Relaxed point defects in Ca2HoTaO6 (P21/c)

Each is one defect in a periodic cell, named by the atoms that it adds and removes. Nearby atoms may have rearranged, and its site needn't be the most stable one. Unless it was free, the lattice is the bulk crystal's, which may come from another functional.

O in place of one Ca atom (Ca15Ho8O49Ta8, charge -4), loosely relaxed in r2SCAN:
80
Lattice="-11.1508 0 0.0314 -5.5424 5.7997 8.046 5.5424 5.7997 -8.046" pbc="T T T"
Ho -0.101 5.798 -7.955
Ca -2.976 5.493 -6.033
O -6.135 6.001 -5.95
Ca 2.683 5.608 -5.938
O -0.762 6.06 -5.895
O 1.267 7.107 -4.668
O -4.305 4.329 -4.6
O 0.983 4.231 -4.541
O -3.952 6.868 -4.507
Ho -2.784 2.966 -4.024
Ta -5.728 5.825 -3.959
Ta -0.04 5.857 -3.98
Ho -2.925 8.662 -3.982
Ho -8.41 3 -3.911
O -6.53 3.967 -3.776
O -7.688 6.093 -3.848
Ho -8.2 8.267 -3.828
O -6.042 7.845 -3.627
O -1.612 4.722 -3.516
O -1.131 7.493 -3.469
O -4.983 5.543 -2.116
O 0.456 5.619 -2.122
Ca -2.725 6.105 -2.032
Ca -0.098 9.009 -2.033
O -9.081 2.648 -1.852
Ca -5.657 3.119 -1.924
Ca -0.147 3.302 -1.94
O -3.373 2.692 -1.845
O -3.448 8.419 -1.85
O -9.012 8.489 -1.792
Ca -5.657 9.088 -1.83
O -1.802 10.343 -0.557
O -7.245 4.405 -0.47
O -1.193 7.641 -0.464
O -7.397 10.366 -0.458
O -6.838 1.748 -0.429
O -1.193 1.818 -0.445
O -1.766 4.569 -0.406
O -6.664 7.73 -0.264
Ho -5.655 5.817 -0.06
Ta -8.396 2.929 0.013
Ta -8.389 8.642 0.045
Ta -2.797 8.686 0.028
Ta -2.779 2.909 0.059
Ho -11.092 5.896 0.059
O -10.007 4.002 0.448
O -4.447 9.75 0.393
O -9.41 1.246 0.486
O -3.812 1.231 0.452
O -4.371 4.009 0.509
O -3.775 7.009 0.525
O -9.988 9.768 0.504
O -9.359 7.071 0.717
O -2.174 3.02 1.947
O -7.828 3.163 1.922
O -7.688 8.97 1.925
O -2.263 9.017 1.892
Ca -5.477 8.37 1.98
Ca -11.014 2.545 2.103
Ca -5.549 2.661 2.059
Ca -2.902 5.371 2.139
O -6.2 6.049 2.136
Ca -8.461 5.515 2.196
O -11.84 6.135 2.196
Ca -11.126 8.637 2.288
O -10.066 4.292 3.43
O -4.546 4.174 3.556
O -3.979 6.926 3.561
O -9.648 7 3.715
Ta -5.555 5.798 4.02
Ta -11.236 5.784 4.063
O -7.225 4.773 4.427
O -12.744 4.597 4.477
O -6.54 7.481 4.561
O -12.356 7.252 4.711
O -4.956 5.518 5.899
O -10.524 5.536 5.951
Ca -8.303 6.164 6.03
Ca -13.85 6.055 6.053
Ho -5.552 5.787 8.024

O in place of one Ca atom (Ca15Ho8O49Ta8, charge -3, atomic moments summing to 0.9 μB), loosely relaxed in r2SCAN:
80
Lattice="-11.1508 0 0.0314 -5.5424 5.7997 8.046 5.5424 5.7997 -8.046" pbc="T T T"
Ho -0.077 5.802 -7.955
Ca -2.95 5.464 -6.027
Ca 2.705 5.593 -5.855
O -6.185 6.033 -5.917
O -0.747 6.07 -5.891
O -4.365 4.275 -4.578
O 1.332 7.072 -4.647
O 1.039 4.253 -4.542
O -3.938 6.85 -4.491
Ho -2.784 2.939 -4.011
Ho 2.711 2.901 -3.964
Ta -5.631 5.812 -3.965
Ta -0.041 5.853 -3.979
Ho -2.889 8.662 -4.002
Ho -8.309 8.461 -3.854
O -6.703 4.117 -3.814
O -6.113 7.843 -3.707
O -7.532 6.31 -3.568
O -1.62 4.721 -3.546
O -1.093 7.502 -3.479
O -4.948 5.55 -2.125
O 0.442 5.6 -2.125
Ca -5.696 3.144 -1.97
Ca -2.686 6.11 -1.986
Ca -0.118 9.023 -2.006
O -9.084 2.607 -1.854
Ca -0.143 3.283 -1.929
O -3.446 8.42 -1.877
O -3.403 2.664 -1.845
O -9.028 8.552 -1.787
Ca -5.655 9.087 -1.831
O -1.798 10.335 -0.555
O -7.248 4.388 -0.512
O -1.199 7.628 -0.459
O -6.827 1.74 -0.447
O -1.193 1.822 -0.434
O -1.768 4.56 -0.41
O -7.391 10.37 -0.425
O -6.675 7.73 -0.268
Ho -5.675 5.806 -0.067
Ta -8.385 2.915 0.007
Ho -11.082 5.88 0.049
Ta -8.391 8.648 0.05
Ta -2.809 8.69 0.016
Ho -0.013 11.591 -0.002
Ta -2.799 2.898 0.052
O -9.989 3.998 0.447
O -4.462 9.731 0.378
O -9.406 1.236 0.512
O -3.786 1.213 0.501
O -4.391 3.999 0.489
O -3.787 6.997 0.481
O -9.994 9.776 0.527
O -9.375 7.082 0.714
O -2.192 3.073 1.94
O -7.802 3.163 1.909
O -7.702 8.967 1.938
O -2.272 8.977 1.878
Ca -5.496 8.361 1.962
Ca -11.046 2.562 2.055
Ca -5.528 2.637 2.056
Ca -2.901 5.405 2.058
O -6.202 6.026 2.13
Ca -8.469 5.499 2.182
O -11.821 6.121 2.196
Ca -11.137 8.578 2.226
O -10.09 4.244 3.458
O -3.985 6.888 3.52
O -4.536 4.148 3.573
O -9.616 6.956 3.704
Ta -5.561 5.787 4.021
Ta -11.215 5.781 4.065
O -7.224 4.76 4.423
O -12.751 4.632 4.508
O -6.53 7.475 4.549
O -12.302 7.296 4.686
O -4.966 5.532 5.904
O -10.523 5.53 5.955
Ca -8.295 6.14 6.031
Ca -13.837 6.053 6.086
